Relaxed surfaces of AlNb2O6 (P42/mnm)

Miller indices refer to the conventional cell with roughly a = 4.7 Å, c = 8.9 Å. A slab's termination, or an adsorbate's site, needn't be the most stable one. Unless it was free, the lattice is the bulk crystal's, which may come from another functional.

A (110) slab (8 Al, 16 Nb and 48 O atoms, net moment 4 μB), relaxed in r2SCAN:
72
Lattice="6.5552 0 0 0 8.9851 0 0 0 27.4148" pbc="T T F"
O 0 0 7.362
O 0 3.042 7.499
O 0 5.943 7.499
Nb 0 1.535 8.5
Nb 0 7.45 8.5
O 2.065 1.442 8.583
O 4.491 1.442 8.583
O 1.956 4.493 8.587
O 4.6 4.493 8.587
O 2.065 7.543 8.583
O 4.491 7.543 8.583
Al 0 4.493 8.659
Al 3.278 0 8.873
Nb 3.278 3.028 9.023
Nb 3.278 5.957 9.023
O 0 0 9.971
O 0 3.069 9.987
O 0 5.916 9.987
O 3.278 0 10.644
O 3.278 3.083 10.835
O 3.278 5.902 10.835
Al 0 0 11.834
O 1.292 1.446 11.959
O 5.263 1.446 11.959
Nb 0 3.036 11.992
O 1.415 4.493 12.049
O 5.14 4.493 12.049
Nb 0 5.949 11.992
O 1.292 7.539 11.959
O 5.263 7.539 11.959
Nb 3.278 1.325 12.174
Nb 3.278 7.66 12.174
Al 3.278 4.493 12.261
O 3.278 3.04 13.425
O 3.278 5.945 13.425
O 0 0 13.744
O 3.278 0 13.67
O 0 3.04 13.99
O 0 5.945 13.99
Nb 0 1.325 15.24
Al 0 4.493 15.154
Nb 0 7.66 15.24
Nb 3.278 3.036 15.423
O 1.863 4.493 15.366
O 4.693 4.493 15.366
Nb 3.278 5.949 15.423
O 1.985 1.446 15.455
O 4.57 1.446 15.455
O 1.985 7.539 15.455
O 4.57 7.539 15.455
Al 3.278 0 15.581
O 0 3.083 16.58
O 0 5.902 16.58
O 0 0 16.771
O 3.278 0 17.443
O 3.278 3.069 17.427
O 3.278 5.916 17.427
Nb 0 3.028 18.392
Nb 0 5.957 18.392
Al 0 0 18.542
O 1.213 1.442 18.831
O 5.342 1.442 18.831
O 1.322 4.493 18.827
Al 3.278 4.493 18.755
O 5.233 4.493 18.827
O 1.213 7.543 18.831
O 5.342 7.543 18.831
Nb 3.278 1.535 18.915
Nb 3.278 7.45 18.915
O 3.278 3.042 19.916
O 3.278 5.943 19.916
O 3.278 0 20.052
